Relaxed structures: F-43m ZnTe(100) on Immm Na2PtO2(001)

6 cells of ZnTe(100) on 8 of Na2PtO2(001), with [010] along [100]; the film is strained by +3.1% and −0.5% in the plane and −1.4% along its normal. The learned potential PET-MAD placed the film on the substrate, for up to three pairs of terminations. DFT then relaxed up to 6 Å on each side of the interface, with the rest of the substrate held and the rest of the film rigid, and the same atoms of each slab alone.

The interface (64 Na, 64 O, 32 Pt, 36 Te and 36 Zn atoms), relaxed in r2SCAN+rVV10:
232
Lattice="6.2719 0 0 0 18.1552 0 0 0 48" pbc="T T F"
Na 3.135 0.01 6.509
Na 6.271 0.01 6.509
Na 3.135 4.548 6.509
Na 6.271 4.548 6.509
Na 3.135 9.087 6.509
Na 6.271 9.087 6.509
Na 3.135 13.626 6.509
Na 6.271 13.626 6.509
O 0.005 2.278 6.68
O 3.141 2.278 6.68
O 0.005 6.817 6.68
O 3.141 6.817 6.68
O 0.005 11.356 6.68
O 3.141 11.356 6.68
O 0.005 15.895 6.68
O 3.141 15.895 6.68
Pt 1.572 2.269 7.98
Pt 4.708 2.269 7.98
Pt 1.572 6.808 7.98
Pt 4.708 6.808 7.98
Pt 1.572 11.346 7.98
Pt 4.708 11.346 7.98
Pt 1.572 15.885 7.98
Pt 4.708 15.885 7.98
O 0.005 2.271 9.312
O 3.141 2.271 9.312
O 0.005 6.81 9.312
O 3.141 6.81 9.312
O 0.005 11.349 9.312
O 3.141 11.349 9.312
O 0.005 15.888 9.312
O 3.141 15.888 9.312
Na 3.133 0.001 9.697
Na 6.269 0.001 9.697
Na 3.133 4.54 9.697
Na 6.269 4.54 9.697
Na 3.133 9.079 9.697
Na 6.269 9.079 9.697
Na 3.133 13.617 9.697
Na 6.269 13.617 9.697
Na 1.574 2.269 11.045
Na 4.71 2.269 11.045
Na 1.574 6.808 11.045
Na 4.71 6.808 11.045
Na 1.574 11.346 11.045
Na 4.71 11.346 11.045
Na 1.574 15.885 11.045
Na 4.71 15.885 11.045
O 1.568 0 11.4
O 4.704 0 11.4
O 1.568 4.539 11.4
O 4.704 4.539 11.4
O 1.568 9.078 11.4
O 4.704 9.078 11.4
O 1.568 13.616 11.4
O 4.704 13.616 11.4
Pt 0 0 12.724
Pt 3.136 0 12.724
Pt 0 4.539 12.724
Pt 3.136 4.539 12.724
Pt 0 9.078 12.724
Pt 3.136 9.078 12.724
Pt 0 13.616 12.724
Pt 3.136 13.616 12.724
O 1.568 0 14.049
O 4.704 0 14.049
O 1.568 4.539 14.049
O 4.704 4.539 14.049
O 1.568 9.078 14.049
O 4.704 9.078 14.049
O 1.568 13.616 14.049
O 4.704 13.616 14.049
Na 1.568 2.269 14.37
Na 4.704 2.269 14.37
Na 1.568 6.808 14.37
Na 4.704 6.808 14.37
Na 1.568 11.347 14.37
Na 4.704 11.347 14.37
Na 1.568 15.886 14.37
Na 4.704 15.886 14.37
Na 0 0 15.754
Na 3.136 0 15.754
Na 0 4.539 15.754
Na 3.136 4.539 15.754
Na 0 9.078 15.754
Na 3.136 9.078 15.754
Na 0 13.616 15.754
Na 3.136 13.616 15.754
O 0 2.269 16.075
O 3.136 2.269 16.075
O 0 6.808 16.075
O 3.136 6.808 16.075
O 0 11.347 16.075
O 3.136 11.347 16.075
O 0 15.886 16.075
O 3.136 15.886 16.075
Pt 1.568 2.269 17.4
Pt 4.704 2.269 17.4
Pt 1.568 6.808 17.4
Pt 4.704 6.808 17.4
Pt 1.568 11.347 17.4
Pt 4.704 11.347 17.4
Pt 1.568 15.886 17.4
Pt 4.704 15.886 17.4
O 3.143 2.249 18.712
O 6.269 2.249 18.71
O 0.002 6.823 18.712
O 3.131 6.816 18.711
O 3.138 11.36 18.718
O 6.267 11.356 18.72
O 3.141 15.886 18.725
O 6.271 15.882 18.724
Na 0.009 4.547 18.987
Na 3.144 4.542 18.998
Na 3.076 9.077 19.036
Na 6.234 9.079 19.047
Na 3.119 13.618 19.083
Na 6.266 13.614 19.086
Na 0.071 18.15 19.067
Na 3.202 18.153 19.079
Na 1.573 2.274 20.351
Na 4.683 6.806 20.396
Na 1.567 11.338 20.412
Na 1.578 15.886 20.428
Na 4.721 2.291 20.452
Na 1.557 6.796 20.523
Na 4.688 11.353 20.471
Na 4.716 15.882 20.47
O 1.559 4.516 20.66
O 4.739 4.534 20.657
O 1.522 9.077 20.744
O 1.655 0.004 20.822
O 4.606 9.12 20.757
O 1.554 13.621 20.828
O 4.68 13.628 20.844
O 4.831 18.142 20.838
Pt 0.017 4.533 22
Pt 3.15 4.547 21.956
Pt 6.184 9.031 22.038
Pt 3.267 0.037 22.136
Pt 3.075 9.023 22.095
Pt 0.093 0.024 22.169
Pt 3.135 13.602 22.166
Pt 6.234 13.577 22.158
Na 1.812 2.419 23.26
O 1.603 4.62 23.269
O 4.684 4.58 23.282
O 4.667 8.995 23.347
O 4.79 0.062 23.439
O 1.438 8.87 23.387
O 1.719 0.092 23.488
Na 5.16 6.798 23.527
Na 1.327 11.136 23.51
O 1.539 13.535 23.485
O 4.69 13.544 23.453
Na 1.703 15.916 23.59
Na 4.971 2.367 23.865
Na 4.82 15.893 23.926
Na 4.489 11.203 23.966
Na 3.095 5.111 24.847
Zn 1.471 7.902 25.034
Zn 1.73 0.529 25.381
Zn 1.535 13.417 25.422
Te 0.1 5.916 26.192
Te 3.09 2.484 26.342
Te 3.369 8.998 26.348
Te 0.014 11.664 26.401
Te 3.231 14.975 26.423
Te 6.107 17.463 26.453
Zn 1.556 4.271 27.804
Zn 4.782 7.304 27.83
Zn 4.777 1.094 27.903
Zn 1.668 10.206 27.931
Zn 4.739 13.277 27.863
Zn 1.584 16.28 28.021
Te 0.033 2.713 29.326
Te 3.199 5.724 29.312
Te 0.046 8.754 29.416
Te 3.184 11.794 29.4
Te 0.009 14.748 29.437
Te 3.171 17.824 29.438
Zn 1.607 1.181 30.888
Zn 4.743 4.207 30.888
Zn 1.607 7.233 30.888
Zn 4.743 10.259 30.888
Zn 1.607 13.285 30.888
Zn 4.743 16.311 30.888
Te 3.175 2.694 32.388
Te 0.039 5.72 32.388
Te 3.175 8.746 32.388
Te 0.039 11.772 32.388
Te 3.175 14.798 32.388
Te 0.039 17.824 32.388
Zn 4.743 1.181 33.889
Zn 1.607 4.207 33.889
Zn 4.743 7.233 33.889
Zn 1.607 10.259 33.889
Zn 4.743 13.285 33.889
Zn 1.607 16.311 33.889
Te 0.039 2.694 35.389
Te 3.175 5.72 35.389
Te 0.039 8.746 35.389
Te 3.175 11.772 35.389
Te 0.039 14.798 35.389
Te 3.175 17.824 35.389
Zn 1.607 1.181 36.89
Zn 4.743 4.207 36.89
Zn 1.607 7.233 36.89
Zn 4.743 10.259 36.89
Zn 1.607 13.285 36.89
Zn 4.743 16.311 36.89
Te 3.184 2.705 38.39
Te 0.031 5.71 38.389
Te 3.184 8.757 38.39
Te 0.031 11.761 38.389
Te 3.184 14.809 38.39
Te 0.031 17.813 38.389
Zn 4.745 1.181 39.906
Zn 1.607 4.208 39.912
Zn 4.745 7.232 39.906
Zn 1.607 10.26 39.912
Zn 4.745 13.284 39.906
Zn 1.607 16.312 39.912
Te 0.218 2.506 41.483
Zn 4.741 4.212 41.52
Te 2.992 5.915 41.481
Te 0.218 8.558 41.483
Zn 4.741 10.264 41.52
Te 2.992 11.966 41.481
Te 0.218 14.61 41.483
Zn 4.741 16.315 41.52
Te 2.992 18.018 41.481

The strained slab of F-43m ZnTe(100) alone (36 Te and 36 Zn atoms), relaxed in r2SCAN+rVV10:
72
Lattice="6.2719 0 0 0 18.1552 0 0 0 28.8" pbc="T T F"
Zn 1.61 1.193 6.771
Te 3.362 2.891 6.812
Te 6.134 5.54 6.811
Zn 1.608 7.243 6.767
Te 3.361 8.941 6.809
Te 6.136 11.59 6.811
Zn 1.61 13.296 6.769
Te 3.363 14.993 6.812
Te 6.136 17.642 6.812
Zn 4.744 1.185 8.382
Zn 1.609 4.213 8.384
Zn 4.741 7.236 8.381
Zn 1.611 10.263 8.384
Zn 4.744 13.288 8.382
Zn 1.611 16.314 8.385
Te 0.052 2.687 9.903
Te 3.169 5.732 9.904
Te 0.05 8.738 9.901
Te 3.171 11.785 9.904
Te 0.051 14.79 9.903
Te 3.171 17.837 9.904
Zn 1.61 1.183 11.402
Zn 4.746 4.209 11.402
Zn 1.61 7.235 11.402
Zn 4.746 10.261 11.402
Zn 1.61 13.287 11.402
Zn 4.746 16.313 11.402
Te 3.178 2.696 12.902
Te 0.042 5.722 12.902
Te 3.178 8.748 12.902
Te 0.042 11.774 12.902
Te 3.178 14.8 12.902
Te 0.042 17.826 12.902
Zn 4.746 1.183 14.403
Zn 1.61 4.209 14.403
Zn 4.746 7.235 14.403
Zn 1.61 10.261 14.403
Zn 4.746 13.287 14.403
Zn 1.61 16.313 14.403
Te 0.042 2.696 15.903
Te 3.178 5.722 15.903
Te 0.042 8.748 15.903
Te 3.178 11.774 15.903
Te 0.042 14.8 15.903
Te 3.178 17.826 15.903
Zn 1.61 1.183 17.404
Zn 4.746 4.209 17.404
Zn 1.61 7.235 17.404
Zn 4.746 10.261 17.404
Zn 1.61 13.287 17.404
Zn 4.746 16.313 17.404
Te 3.187 2.707 18.904
Te 0.034 5.712 18.903
Te 3.187 8.759 18.904
Te 0.034 11.763 18.903
Te 3.187 14.811 18.904
Te 0.034 17.815 18.903
Zn 4.748 1.183 20.42
Zn 1.61 4.21 20.426
Zn 4.748 7.234 20.42
Zn 1.61 10.262 20.426
Zn 4.748 13.286 20.42
Zn 1.61 16.314 20.426
Te 0.222 2.508 21.997
Zn 4.744 4.214 22.034
Te 2.995 5.917 21.995
Te 0.222 8.56 21.997
Zn 4.744 10.266 22.034
Te 2.995 11.968 21.995
Te 0.222 14.612 21.997
Zn 4.744 16.317 22.034
Te 2.995 18.02 21.995

The interface (64 Na, 64 O, 32 Pt, 36 Te and 36 Zn atoms), relaxed in r2SCAN+rVV10:
232
Lattice="6.2719 0 0 0 18.1552 0 0 0 51.84" pbc="T T F"
Na 3.135 0.01 6.785
Na 6.271 0.01 6.785
Na 3.135 4.548 6.785
Na 6.271 4.548 6.785
Na 3.135 9.087 6.785
Na 6.271 9.087 6.785
Na 3.135 13.626 6.785
Na 6.271 13.626 6.785
O 0.005 2.278 6.955
O 3.141 2.278 6.955
O 0.005 6.817 6.955
O 3.141 6.817 6.955
O 0.005 11.356 6.955
O 3.141 11.356 6.955
O 0.005 15.895 6.955
O 3.141 15.895 6.955
Pt 1.572 2.269 8.255
Pt 4.708 2.269 8.255
Pt 1.572 6.808 8.255
Pt 4.708 6.808 8.255
Pt 1.572 11.346 8.255
Pt 4.708 11.346 8.255
Pt 1.572 15.885 8.255
Pt 4.708 15.885 8.255
O 0.005 2.271 9.588
O 3.141 2.271 9.588
O 0.005 6.81 9.588
O 3.141 6.81 9.588
O 0.005 11.349 9.588
O 3.141 11.349 9.588
O 0.005 15.888 9.588
O 3.141 15.888 9.588
Na 3.133 0.001 9.973
Na 6.269 0.001 9.973
Na 3.133 4.54 9.973
Na 6.269 4.54 9.973
Na 3.133 9.079 9.973
Na 6.269 9.079 9.973
Na 3.133 13.617 9.973
Na 6.269 13.617 9.973
Na 1.574 2.269 11.321
Na 4.71 2.269 11.321
Na 1.574 6.808 11.321
Na 4.71 6.808 11.321
Na 1.574 11.346 11.321
Na 4.71 11.346 11.321
Na 1.574 15.885 11.321
Na 4.71 15.885 11.321
O 1.568 0 11.675
O 4.704 0 11.675
O 1.568 4.539 11.675
O 4.704 4.539 11.675
O 1.568 9.078 11.675
O 4.704 9.078 11.675
O 1.568 13.616 11.675
O 4.704 13.616 11.675
Pt 0 0 13
Pt 3.136 0 13
Pt 0 4.539 13
Pt 3.136 4.539 13
Pt 0 9.078 13
Pt 3.136 9.078 13
Pt 0 13.616 13
Pt 3.136 13.616 13
O 1.568 0 14.325
O 4.704 0 14.325
O 1.568 4.539 14.325
O 4.704 4.539 14.325
O 1.568 9.078 14.325
O 4.704 9.078 14.325
O 1.568 13.616 14.325
O 4.704 13.616 14.325
Na 1.568 2.269 14.646
Na 4.704 2.269 14.646
Na 1.568 6.808 14.646
Na 4.704 6.808 14.646
Na 1.568 11.347 14.646
Na 4.704 11.347 14.646
Na 1.568 15.886 14.646
Na 4.704 15.886 14.646
Na 0 0 16.03
Na 3.136 0 16.03
Na 0 4.539 16.03
Na 3.136 4.539 16.03
Na 0 9.078 16.03
Na 3.136 9.078 16.03
Na 0 13.616 16.03
Na 3.136 13.616 16.03
O 0 2.269 16.351
O 3.136 2.269 16.351
O 0 6.808 16.351
O 3.136 6.808 16.351
O 0 11.347 16.351
O 3.136 11.347 16.351
O 0 15.886 16.351
O 3.136 15.886 16.351
Pt 1.568 2.269 17.675
Pt 4.704 2.269 17.675
Pt 1.568 6.808 17.675
Pt 4.704 6.808 17.675
Pt 1.568 11.347 17.675
Pt 4.704 11.347 17.675
Pt 1.568 15.886 17.675
Pt 4.704 15.886 17.675
O 3.138 2.271 18.992
O 6.271 2.271 18.992
O 0 6.807 18.991
O 3.137 6.808 18.991
O 0 11.353 18.991
O 3.135 11.352 18.991
O 0.001 15.888 18.992
O 3.135 15.888 18.992
Na 0.001 0.003 19.335
Na 3.137 0.002 19.337
Na 0.006 4.54 19.333
Na 3.146 4.54 19.336
Na 0 9.08 19.313
Na 3.135 9.08 19.318
Na 3.127 13.62 19.338
Na 6.267 13.62 19.336
Na 1.57 2.265 20.697
Na 4.706 2.281 20.728
Na 1.57 6.8 20.706
Na 4.706 6.822 20.718
Na 1.566 11.341 20.72
Na 4.702 11.362 20.708
Na 1.567 15.882 20.726
Na 4.703 15.897 20.696
O 1.561 9.063 21.024
O 4.708 9.098 21.024
O 4.708 0.014 21.052
O 1.575 4.523 21.051
O 4.716 4.554 21.053
O 1.556 13.609 21.057
O 4.698 13.636 21.054
O 1.565 18.147 21.052
Pt 3.134 9.092 22.341
Pt 6.271 9.091 22.349
Pt 0.001 0.018 22.379
Pt 3.137 0.018 22.373
Pt 0.009 4.571 22.377
Pt 3.147 4.566 22.373
Pt 3.126 13.619 22.378
Pt 6.264 13.615 22.381
O 1.575 9.075 23.636
O 4.694 9.132 23.635
O 1.575 0.004 23.666
O 4.699 0.061 23.666
O 1.583 4.576 23.663
O 4.709 4.625 23.668
O 1.563 13.589 23.672
O 4.69 13.633 23.667
Na 1.561 2.273 23.898
Na 4.696 15.937 23.887
Na 1.546 6.821 23.981
Na 4.716 11.385 23.988
Na 4.716 2.327 24.078
Na 4.715 6.887 24.055
Na 1.544 11.323 24.066
Na 1.547 15.891 24.066
Te 6.26 9.193 26.39
Te 0.19 3.531 26.49
Te 6.067 14.872 26.521
Zn 1.051 2.185 28.435
Zn 5.224 16.281 28.425
Zn 5.136 4.247 28.503
Zn 1.079 8.252 28.467
Zn 5.206 10.189 28.46
Zn 1.157 14.168 28.51
Te 0.005 0.146 29.731
Te 3.132 3.152 29.761
Te 0.006 6.232 29.794
Te 3.141 9.222 29.763
Te 0.002 12.2 29.804
Te 3.147 15.294 29.758
Zn 4.696 1.639 31.283
Zn 1.581 4.703 31.282
Zn 4.689 7.702 31.297
Zn 1.593 10.732 31.302
Zn 4.694 13.739 31.281
Zn 1.58 16.802 31.283
Te 3.139 0.142 32.786
Te 0.003 3.168 32.786
Te 3.139 6.194 32.786
Te 0.003 9.22 32.786
Te 3.139 12.246 32.786
Te 0.003 15.272 32.786
Zn 1.571 1.655 34.286
Zn 4.707 4.681 34.286
Zn 1.571 7.707 34.286
Zn 4.707 10.733 34.286
Zn 1.571 13.759 34.286
Zn 4.707 16.785 34.286
Te 0.003 0.142 35.787
Te 3.139 3.168 35.787
Te 0.003 6.194 35.787
Te 3.139 9.22 35.787
Te 0.003 12.246 35.787
Te 3.139 15.272 35.787
Zn 4.707 1.655 37.287
Zn 1.571 4.681 37.287
Zn 4.707 7.707 37.287
Zn 1.571 10.733 37.287
Zn 4.707 13.759 37.287
Zn 1.571 16.785 37.287
Te 3.139 0.142 38.788
Te 0.003 3.168 38.788
Te 3.139 6.194 38.788
Te 0.003 9.22 38.788
Te 3.139 12.246 38.788
Te 0.003 15.272 38.788
Zn 1.549 1.664 40.28
Zn 4.726 4.67 40.282
Zn 1.549 7.716 40.28
Zn 4.726 10.722 40.282
Zn 1.549 13.768 40.28
Zn 4.726 16.773 40.282
Te 0.002 0.144 41.816
Te 3.137 3.168 41.778
Te 0.002 6.196 41.816
Te 3.137 9.22 41.778
Te 0.002 12.248 41.816
Te 3.137 15.271 41.778
Zn 4.286 1.242 43.164
Zn 1.988 5.097 43.157
Zn 4.286 7.294 43.164
Zn 1.988 11.149 43.157
Zn 4.286 13.346 43.164
Zn 1.988 17.2 43.157
Te 3.13 0.148 45.08
Te 3.13 6.199 45.08
Te 3.13 12.251 45.08

The strained slab of F-43m ZnTe(100) alone (36 Te and 36 Zn atoms), relaxed in r2SCAN+rVV10:
72
Lattice="6.2719 0 0 0 18.1552 0 0 0 32" pbc="T T F"
Te 6.268 3.167 6.694
Te 6.268 9.217 6.694
Te 6.267 15.271 6.695
Zn 1.148 2.076 8.607
Zn 5.13 4.273 8.606
Zn 1.148 8.127 8.608
Zn 5.13 10.324 8.607
Zn 1.147 14.179 8.608
Zn 5.129 16.377 8.607
Te 0.003 0.147 10.009
Te 3.138 3.174 9.966
Te 0.003 6.198 10.009
Te 3.138 9.225 9.966
Te 0.003 12.25 10.009
Te 3.137 15.277 9.967
Zn 4.682 1.65 11.503
Zn 1.591 4.693 11.504
Zn 4.682 7.701 11.503
Zn 1.591 10.745 11.504
Zn 4.682 13.753 11.503
Zn 1.591 16.797 11.504
Te 3.138 0.144 13
Te 0.002 3.17 13
Te 3.138 6.196 13
Te 0.002 9.222 13
Te 3.138 12.248 13
Te 0.002 15.274 13
Zn 1.57 1.657 14.5
Zn 4.706 4.683 14.5
Zn 1.57 7.709 14.5
Zn 4.706 10.735 14.5
Zn 1.57 13.761 14.5
Zn 4.706 16.787 14.5
Te 0.002 0.144 16.001
Te 3.138 3.17 16.001
Te 0.002 6.196 16.001
Te 3.138 9.222 16.001
Te 0.002 12.248 16.001
Te 3.138 15.274 16.001
Zn 4.706 1.657 17.501
Zn 1.57 4.683 17.501
Zn 4.706 7.709 17.501
Zn 1.57 10.735 17.501
Zn 4.706 13.761 17.501
Zn 1.57 16.787 17.501
Te 3.138 0.144 19.002
Te 0.002 3.17 19.002
Te 3.138 6.196 19.002
Te 0.002 9.222 19.002
Te 3.138 12.248 19.002
Te 0.002 15.274 19.002
Zn 1.548 1.666 20.494
Zn 4.725 4.672 20.496
Zn 1.548 7.718 20.494
Zn 4.725 10.724 20.496
Zn 1.548 13.77 20.494
Zn 4.725 16.776 20.496
Te 0.001 0.146 22.03
Te 3.136 3.17 21.992
Te 0.001 6.198 22.03
Te 3.136 9.222 21.992
Te 0.001 12.25 22.03
Te 3.136 15.273 21.992
Zn 4.285 1.244 23.378
Zn 1.987 5.099 23.371
Zn 4.285 7.296 23.378
Zn 1.987 11.15 23.371
Zn 4.285 13.348 23.378
Zn 1.987 17.202 23.371
Te 3.129 0.15 25.294
Te 3.129 6.201 25.294
Te 3.129 12.253 25.294
